Relaxed point defects in B2CS (I-42d)

Each is one defect in a periodic cell, named by the atoms that it adds and removes. Nearby atoms may have rearranged, and its site needn't be the most stable one. Unless it was free, the lattice is the bulk crystal's, which may come from another functional.

C in place of one S atom (B92C47S45, charge -2), relaxed in r2SCAN:
184
Lattice="4.1489 8.2979 -8.2008 8.2979 -4.1489 8.2008 6.2234 -10.3724 -4.1004" pbc="T T T"
B 9.336 -4.878 -9.226
B 7.298 0.732 -9.214
B 11.249 -3.215 -9.073
B 9.491 -0.935 -9.074
C 8.323 -4.117 -8.21
C 12.411 -4.121 -8.188
C 10.371 -2.074 -8.2
C 8.326 -0.028 -8.189
S 6.228 2.067 -8.197
C 4.147 8.296 -8.199
B 9.231 -2.955 -7.326
B 11.511 -1.196 -7.325
B 11.674 -5.163 -7.156
B 7.563 -5.148 -7.187
B 13.175 -3.11 -7.173
B 7.567 -1.043 -7.173
B 9.062 1.014 -7.156
B 7.517 3.111 -7.166
B 4.902 5.214 -7.149
C 8.302 -6.211 -6.159
S 6.237 -4.147 -6.156
S 10.372 -4.125 -6.173
C 8.329 -2.062 -6.168
C 12.413 -2.091 -6.166
S 6.22 -0.003 -6.152
S 10.367 -0.023 -6.172
C 12.449 -6.222 -6.145
S 14.519 -4.15 -6.146
C 8.286 2.075 -6.143
S 6.21 4.164 -6.143
C 4.132 6.255 -6.132
B 7.29 -2.836 -5.151
B 7.269 -6.989 -5.132
B 11.41 -6.988 -5.126
B 13.49 -5.456 -5.116
B 9.352 -5.431 -5.145
B 11.4 -2.857 -5.139
B 5.188 -1.307 -5.131
B 9.344 -1.298 -5.142
B 13.453 -1.323 -5.146
B 7.25 1.305 -5.119
B 11.387 1.278 -5.142
B 9.322 2.841 -5.12
B 5.176 2.855 -5.119
B 7.215 5.487 -5.112
S 8.297 -8.297 -4.108
C 6.226 -6.234 -4.096
C 10.375 -6.218 -4.106
C 14.528 -6.228 -4.093
S 12.45 -4.154 -4.092
S 16.6 -4.155 -4.093
S 8.301 -4.147 -4.11
C 6.23 -2.077 -4.11
C 10.37 -2.078 -4.101
C 14.511 -2.081 -4.104
S 4.143 -0.002 -4.104
S 8.295 0.001 -4.1
S 12.438 -0.009 -4.106
C 6.214 2.078 -4.096
C 10.363 2.068 -4.101
S 4.147 4.163 -4.101
S 8.284 4.156 -4.099
B 7.001 -9.346 -3.06
B 11.135 -9.335 -3.077
B 5.466 -7.292 -3.054
B 9.603 -7.257 -3.084
B 13.756 -7.264 -3.073
B 17.89 -7.252 -3.057
B 6.998 -5.19 -3.078
B 11.149 -5.188 -3.076
B 15.315 -5.205 -3.055
B 5.456 -3.114 -3.083
B 9.603 -3.115 -3.081
B 13.757 -3.124 -3.068
B 2.838 -1.041 -3.079
B 6.992 -1.036 -3.08
B 11.138 -1.045 -3.078
B 5.447 1.039 -3.073
B 9.592 1.032 -3.075
B 2.846 3.124 -3.086
B 6.988 3.117 -3.072
B 11.134 3.105 -3.077
B 9.594 5.185 -3.07
C 10.369 -8.297 -2.056
C 14.519 -8.302 -2.054
S 8.295 -6.227 -2.054
C 6.219 -4.151 -2.052
C 10.371 -4.152 -2.051
S 4.143 -2.078 -2.05
C 2.069 -0.002 -2.053
C 10.37 -0.005 -2.05
S 4.144 2.077 -2.056
S 12.44 2.069 -2.053
S 8.271 -10.373 -2.028
C 6.236 -8.331 -2.034
S 4.152 -6.24 -2.045
S 12.449 -6.227 -2.044
S 16.619 -6.225 -2.025
C 14.533 -4.156 -2.041
S 8.294 -2.076 -2.049
S 12.446 -2.078 -2.042
C 6.218 -0.001 -2.05
C 14.516 -0.006 -2.048
S 8.294 2.074 -2.05
C 10.371 4.146 -2.05
B 9.309 -9.07 -1.044
B 13.485 -9.07 -1.028
B 7.254 -7.57 -1.028
B 11.405 -7.533 -1.028
B 15.581 -7.53 -1.043
B 5.183 -4.929 -1.021
B 9.331 -4.928 -1.032
B 13.495 -4.927 -1.016
B 3.102 -3.381 -1.02
B 7.255 -3.382 -1.027
B 11.407 -3.385 -1.025
B 5.176 -0.768 -1.024
B 9.331 -0.775 -1.026
B 13.481 -0.772 -1.013
B 3.107 0.774 -1.027
B 7.256 0.771 -1.025
B 11.402 0.769 -1.021
B 9.335 3.372 -1.021
S 10.358 -10.372 0
S 14.526 -10.365 -0.001
C 8.266 -8.332 -0.011
C 12.445 -8.302 -0.002
S 6.215 -6.237 0.001
S 10.36 -6.237 0.001
S 14.533 -6.228 0.001
C 4.14 -4.15 0.004
C 8.291 -4.153 -0.003
C 12.444 -4.153 0.001
S 2.064 -2.072 0.008
S 6.211 -2.076 0.003
S 10.369 -2.078 0.001
C 4.139 0.001 0.002
C 8.291 -0.004 -0.002
C 12.442 0.007 0.01
S 6.22 2.074 0.001
S 10.368 2.073 -0.001
B 13.218 -11.409 1.022
B 11.669 -9.341 1.021
B 9.027 -7.304 1.014
B 13.223 -7.263 1.02
B 7.517 -5.2 1.016
B 11.671 -5.195 1.02
B 4.9 -3.11 1.034
B 9.059 -3.116 1.023
B 13.216 -3.113 1.03
B 3.351 -1.022 1.042
B 7.518 -1.038 1.024
B 11.67 -1.033 1.031
B 9.066 1.033 1.022
S 14.521 -12.449 2.045
C 12.448 -10.375 2.05
S 10.354 -8.31 2.045
C 8.285 -6.24 2.043
C 12.443 -6.228 2.047
S 10.365 -4.155 2.047
C 8.29 -2.077 2.048
S 6.213 -4.153 2.051
C 4.129 -2.071 2.058
C 12.44 -2.074 2.052
S 6.215 -0.003 2.054
S 10.369 0.001 2.05
B 13.485 -13.756 3.08
B 11.409 -11.151 3.077
B 13.491 -9.609 3.075
B 11.401 -7.003 3.067
B 9.323 -5.468 3.066
B 7.251 -2.847 3.072
B 11.403 -2.844 3.074
B 5.17 -1.304 3.083
B 9.33 -1.3 3.07
S 12.444 -8.304 4.098
C 10.364 -6.23 4.096
S 8.29 -4.155 4.095
C 6.219 -2.076 4.101
C 10.367 -2.074 4.098
B 11.138 -9.347 5.127
B 9.593 -7.271 5.122
B 9.598 -3.114 5.121
B 9.329 -4.92 7.179
